Relaxed surfaces of Lu5C2Cl9 (P-1)

Miller indices refer to the conventional cell with roughly a = 8.2 Å, b = 8.3 Å, c = 11.7 Å, alpha = 82.8°, beta = 85.0°, gamma = 61.8°. A slab's termination, or an adsorbate's site, needn't be the most stable one. Unless it was free, the lattice is the bulk crystal's, which may come from another functional.

A (10-1) slab (12 C, 54 Cl and 30 Lu atoms), relaxed in r2SCAN with the first 32 atoms held:
96
Lattice="8.4345 0 0 -3.0898 14.1705 0 0 0 34.8089" pbc="T T F"
Cl 4.85 9.128 14.999
Cl -0.979 5.131 15.1
Lu 1.198 9.499 15.084
Lu 2.376 12.884 15.148
Cl 4.408 2.897 15.402
Cl -0.241 13.692 15.691
Cl 1.254 2.788 15.987
Cl 4.963 13.026 15.982
Cl -0.972 10.553 16.177
C 2.267 11.113 16.304
Lu 5.621 6.567 16.438
Cl 2.76 6.392 16.464
Lu 6.829 3.193 16.745
C 2.156 9.883 17.111
Lu 4.33 10.681 17.162
Cl 5.383 0.277 17.404
Cl -0.379 7.362 17.404
Lu 3.346 4.043 17.647
C 5.521 4.842 17.698
Lu 0.847 11.531 18.064
Cl 4.917 8.332 18.345
Lu 2.055 8.157 18.371
C 5.409 3.611 18.505
Cl 0.214 4.172 18.632
Cl 2.714 1.698 18.827
Cl -2.012 11.936 18.822
Cl 7.917 1.032 19.117
Cl 3.269 11.828 19.407
Lu 5.3 1.84 19.661
Lu 6.478 5.225 19.725
Cl 0.221 9.593 19.709
Cl 2.827 5.596 19.81
Cl 6.539 8.212 7.705
Cl 2.908 1.595 8.894
Cl 0.695 5.445 9.22
Lu 6.362 6.192 9.385
Cl -0.716 12.123 9.384
Lu -1.071 9.451 9.808
Cl 1.391 9.124 9.919
Cl 3.976 6.932 10.216
Cl 2.789 13.887 10.157
Cl 7.477 2.857 10.516
Lu 1.73 2.99 10.713
C -1.347 7.607 10.841
Lu 0.114 14.041 10.889
Cl 4.319 3.624 11.386
C 6.91 6.318 11.537
Lu 0.712 7.016 11.451
Cl 5.992 10.444 11.838
Lu 7.795 0.532 11.883
C 1.581 1.196 11.852
Lu 5.436 7.856 12.388
Lu 6.602 4.519 12.599
C -1.617 14.085 12.583
Cl 1.193 4.657 12.699
Cl 2.522 8.33 13.004
Cl 4.658 0.572 13.056
Cl 3.949 12.413 13.056
Cl 0.687 11.461 13.28
Cl -0.621 8.088 13.849
Lu -1.826 12.366 13.822
Cl 4.652 5.855 13.904
Lu 2.389 1.528 13.975
Cl 7.352 2.027 13.953
Lu 5.288 13.196 20.834
Cl 3.024 8.869 20.905
Cl 0.324 12.697 20.856
Lu 1.068 2.359 20.986
Cl -0.137 6.636 20.96
Cl 6.989 3.263 21.529
Cl 3.727 2.312 21.753
Cl 5.155 6.395 21.805
Cl 3.018 14.153 21.753
Cl -1.951 10.068 22.11
C 0.859 0.64 22.226
Lu 1.074 10.205 22.209
Lu 2.24 6.868 22.421
Lu 2.972 0.022 22.926
Cl 1.684 4.28 22.971
C -2.339 13.528 22.957
C 0.766 8.406 23.272
Lu -1.47 7.708 23.358
Cl 3.358 11.1 23.423
Lu 7.563 0.683 23.92
C 0.589 7.117 23.968
Lu -2.488 11.734 24.096
Cl 0.199 11.868 24.293
Cl 3.7 7.792 24.593
Cl 4.887 0.837 24.652
Cl 6.286 5.6 24.89
Lu 0.313 5.273 25.001
Cl -0.042 2.601 25.425
Lu 1.315 8.532 25.423
Cl -1.453 9.279 25.589
Cl 4.768 13.129 25.915
Cl 1.137 6.512 27.104

A (100) slab (8 C, 36 Cl and 20 Lu atoms), relaxed in r2SCAN with the first 31 atoms held:
64
Lattice="8.4345 0 0 1.3169 11.9614 0 0 0 29.8554" pbc="T T F"
Cl 3.435 3.853 11.98
Lu 6.783 6.392 12.198
C 6.674 4.283 12.36
C 6.562 2.817 12.476
Lu 3.767 9.437 12.53
Lu 6.462 0.698 12.752
Cl 0.889 0.864 12.813
Cl 8.55 9.722 12.783
Lu 8.737 3.492 12.905
Cl 0.935 6.116 12.997
Cl 4.166 6.839 13.062
Lu 5.254 3.804 14.104
Cl 5.725 9.938 14.43
Cl 4.628 1.314 14.615
Cl 6.7 6.679 14.928
Cl 2.571 9.562 14.892
Cl 2.395 3.795 14.964
Cl 7.455 0.082 15.24
Cl 7.675 3.419 15.425
Lu 8.146 9.553 15.751
Cl 0.8 6.518 16.793
Cl 4.031 7.241 16.858
Cl 2.76 0.532 17.042
Lu 4.663 9.865 16.95
Lu 5.621 0.698 17.104
Cl 4.85 3.635 17.072
Lu 1.198 3.92 17.325
C 6.838 10.54 17.379
C 6.726 9.074 17.495
Lu 6.617 6.965 17.658
Cl 1.531 9.504 17.876
Cl 1.157 9.64 7.764
Cl 2.964 6.788 8.104
Cl 4.052 11.719 8.079
Cl 5.594 2.677 8.203
Lu 3.554 9.253 8.804
Cl 5.245 5.946 10.035
Cl 8.407 6.857 10.003
Cl 7.244 0.163 10.171
Lu 8.985 9.486 10.248
Lu 1.548 0.307 10.307
Cl 0.794 3.062 10.289
Lu 5.522 3.379 10.529
Lu 2.577 6.578 10.698
C 2.715 10.166 10.7
C 2.61 8.689 10.776
Cl 5.919 9.117 10.782
Cl 4.116 0.617 11.315
Cl 7.878 0.661 18.726
Lu 2.401 6.843 18.866
C 2.28 4.734 19.093
C 2.193 3.231 19.199
Cl 7.405 4.297 19.185
Lu 7.898 10.017 19.315
Lu 2.119 1.081 19.533
Lu 4.31 3.955 19.633
Cl 4.108 10.348 19.604
Cl 4.776 1.345 19.815
Cl 4.966 6.592 19.878
Cl 8.643 7.39 20.197
Lu 1.113 4.074 20.903
Cl 7.412 10.516 21.655
Cl 0.889 1.65 21.767
Cl 3.395 4.286 22.145

A (100) slab (12 C, 54 Cl and 30 Lu atoms), relaxed in r2SCAN with the first 27 atoms held:
96
Lattice="8.4345 0 0 1.3169 11.9614 0 0 0 36.6658" pbc="T T F"
Cl 7.675 3.419 15.425
Lu 8.146 9.553 15.751
Cl 0.8 6.518 16.793
Cl 4.031 7.241 16.858
Cl 2.76 0.532 17.042
Lu 4.663 9.865 16.95
Lu 5.621 0.698 17.104
Cl 4.85 3.635 17.072
Lu 1.198 3.92 17.325
C 6.838 10.54 17.379
C 6.726 9.074 17.495
Lu 6.617 6.965 17.658
Cl 1.531 9.504 17.876
Cl 8.055 0.93 18.333
Cl 7.462 4.318 18.79
Lu 2.376 6.857 19.008
C 2.267 4.749 19.171
C 2.156 3.282 19.287
Lu 7.795 9.903 19.341
Lu 2.055 1.163 19.562
Cl 4.917 1.329 19.624
Cl 4.144 10.187 19.594
Lu 4.33 3.958 19.715
Cl 4.963 6.581 19.808
Cl 8.194 7.305 19.873
Lu 0.847 4.27 20.915
Cl 1.318 10.404 21.241
Cl 9.498 9.676 7.88
Cl 2.986 6.857 8.035
Cl 3.965 11.771 8.149
Cl 5.791 2.624 8.258
Lu 3.484 9.297 8.811
Cl 8.413 6.842 9.873
Cl 5.197 5.791 9.953
Cl 0.851 2.979 10.239
Cl 7.305 0.138 10.251
Lu 1.567 0.282 10.448
Lu 8.98 9.46 10.388
Lu 5.473 3.234 10.587
Lu 2.58 6.541 10.617
Cl 5.946 9.051 10.708
C 2.613 8.643 10.801
C 2.726 10.126 10.788
Cl 4.199 0.659 11.25
Cl 3.369 3.799 12.046
Lu 6.8 6.301 12.015
C 6.708 4.224 12.348
C 6.616 2.777 12.525
Lu 3.888 9.318 12.508
Lu 6.526 0.687 12.772
Lu 8.801 3.466 12.801
Cl 0.962 6.087 12.828
Cl 8.336 9.766 12.928
Cl 0.986 0.875 12.993
Cl 4.299 6.748 13.015
Lu 5.266 3.785 14.053
Cl 5.631 10.046 14.488
Cl 4.629 1.299 14.605
Cl 2.522 9.458 14.849
Cl 6.88 6.971 14.908
Cl 2.403 3.849 15.027
Cl 7.471 0.087 15.306
Cl 0.217 1.783 21.424
Cl 2.564 7.39 21.748
Cl 6.531 9.971 21.878
Cl 6.684 4.471 22.036
Cl 3.087 0.593 22.083
Cl 3.484 3.937 22.233
Lu 3.666 10.007 22.389
Cl 8.104 7.654 23.658
Cl 6.801 0.922 23.772
Lu 1.213 1.125 23.852
Cl 0.941 4.01 23.934
Lu 8.731 10.3 23.852
Cl 4.717 6.775 24.116
C 2.485 10.985 24.1
Lu 5.314 4.219 24.259
C 2.432 9.537 24.322
Lu 2.165 7.459 24.37
Cl 5.74 9.602 25.243
Cl 3.703 0.978 25.472
C 6.67 4.936 25.895
Lu 6.696 7.048 25.939
C 6.56 3.467 25.982
Lu 3.556 10.66 26.078
Cl 3.316 4.419 26.321
Lu 6.354 1.375 26.366
Lu 8.703 4.175 26.46
Cl 8.471 10.736 26.462
Cl 0.663 1.494 26.567
Cl 0.874 6.861 26.671
Lu 5.6 4.386 27.826
Cl 5.444 6.996 28.161
Cl 3.125 9.901 28.336
Cl 5.235 1.902 28.628
Cl 7.994 4.302 28.949

A (100) slab (16 C, 72 Cl and 40 Lu atoms), relaxed in r2SCAN with the first 54 atoms held:
128
Lattice="1.3169 11.9614 0 -16.869 0 0 0 0 28.9326" pbc="T T F"
C -10.195 4.283 11.899
C -1.76 4.283 11.899
C -10.307 2.817 12.015
C -1.872 2.817 12.015
Lu -13.102 9.437 12.069
Lu -4.667 9.437 12.069
Lu -10.407 0.698 12.29
Lu -1.973 0.698 12.29
Cl -8.319 9.722 12.322
Cl 0.116 9.722 12.322
Cl -15.98 0.864 12.352
Cl -7.546 0.864 12.352
Lu -8.132 3.492 12.444
Lu 0.302 3.492 12.444
Cl -15.934 6.116 12.536
Cl -7.499 6.116 12.536
Cl -12.703 6.839 12.601
Cl -4.269 6.839 12.601
Lu -11.615 3.804 13.643
Lu -3.181 3.804 13.643
Cl -11.144 9.938 13.969
Cl -2.71 9.938 13.969
Cl -12.241 1.314 14.154
Cl -3.807 1.314 14.154
Cl -14.298 9.562 14.43
Cl -5.864 9.562 14.43
Cl -14.474 3.795 14.502
Cl -6.04 3.795 14.502
Cl -10.169 6.679 14.466
Cl -1.734 6.679 14.466
Cl -9.414 0.082 14.779
Cl -0.979 0.082 14.779
Cl -9.194 3.419 14.964
Cl -0.759 3.419 14.964
Lu -8.723 9.553 15.29
Lu -0.288 9.553 15.29
Cl -16.069 6.518 16.332
Cl -7.635 6.518 16.332
Cl -12.838 7.241 16.397
Cl -4.404 7.241 16.397
Lu -12.206 9.865 16.489
Lu -3.771 9.865 16.489
Cl -14.109 0.532 16.581
Cl -5.675 0.532 16.581
Lu -11.248 0.698 16.642
Lu -2.813 0.698 16.642
Cl -12.019 3.635 16.611
Cl -3.585 3.635 16.611
Lu -15.671 3.92 16.864
Lu -7.236 3.92 16.864
C -10.031 10.54 16.918
C -1.597 10.54 16.918
C -10.143 9.074 17.034
C -1.708 9.074 17.034
Cl -13.884 7.243 7.432
Cl -12.913 11.43 7.477
Cl -4.525 11.445 7.464
Cl -9.68 9.365 7.817
Cl -1.384 9.423 7.831
Cl -12.378 2.279 8.415
Cl -3.943 2.271 8.437
Lu -12.571 9.099 8.586
Lu -3.95 9.248 8.698
Cl -3.43 5.951 9.21
Cl -11.595 5.897 9.405
Cl -8.3 6.668 9.518
Cl 0.023 6.721 9.541
Cl -16.513 3.141 9.581
Cl -8.044 3.079 9.599
Cl -9.562 0.069 9.7
Cl -1.122 0.086 9.699
Lu -15.196 0.147 9.808
Lu -6.816 0.166 9.822
Lu -7.835 9.346 9.777
Lu 0.623 9.361 9.787
Lu -10.727 3.402 9.859
Lu -2.282 3.43 9.853
C -5.677 8.551 10.12
C -14.071 10.029 10.093
C -5.609 10.023 10.067
Lu -14.211 6.474 10.295
C -14.155 8.576 10.267
Lu -5.765 6.434 10.481
Cl -10.877 8.847 10.698
Cl -2.428 8.829 10.782
Cl -12.894 0.026 11.193
Cl -4.477 0.009 11.176
Cl -13.618 3.833 11.401
Cl -5.166 3.826 11.425
Lu -10.097 6.372 11.713
Lu -1.575 6.379 11.803
Lu -10.329 6.978 17.129
Lu -1.806 6.985 17.219
Cl -15.154 9.524 17.532
Cl -6.737 9.531 17.508
Cl -0.326 1.369 17.74
Cl -8.743 1.386 17.757
Cl -9.475 4.528 18.151
Cl -1.027 4.51 18.235
Lu -6.138 6.923 18.452
Lu -14.562 6.883 18.638
C -14.617 4.781 18.665
C -14.701 3.328 18.839
C -6.226 4.806 18.812
C -6.294 3.335 18.866
Lu -14.893 1.249 19.125
Lu -6.404 1.23 19.111
Lu -12.526 3.996 19.146
Lu -9.621 9.927 19.079
Lu -1.176 9.955 19.073
Cl -12.099 1.309 19.233
Cl -3.658 1.326 19.232
Lu -4.069 4.011 19.156
Cl -3.859 10.278 19.333
Cl -11.926 6.636 19.392
Cl -3.604 6.689 19.415
Cl -12.26 10.217 19.351
Cl -0.308 7.46 19.527
Cl -8.473 7.406 19.723
Lu -7.953 4.109 20.234
Lu -16.201 4.258 20.347
Cl -7.961 11.086 20.496
Cl 0.474 11.078 20.518
Cl -10.52 3.934 21.102
Cl -2.224 3.992 21.116
Cl -15.859 1.927 21.455
Cl -7.378 1.912 21.469
Cl -14.888 6.114 21.501
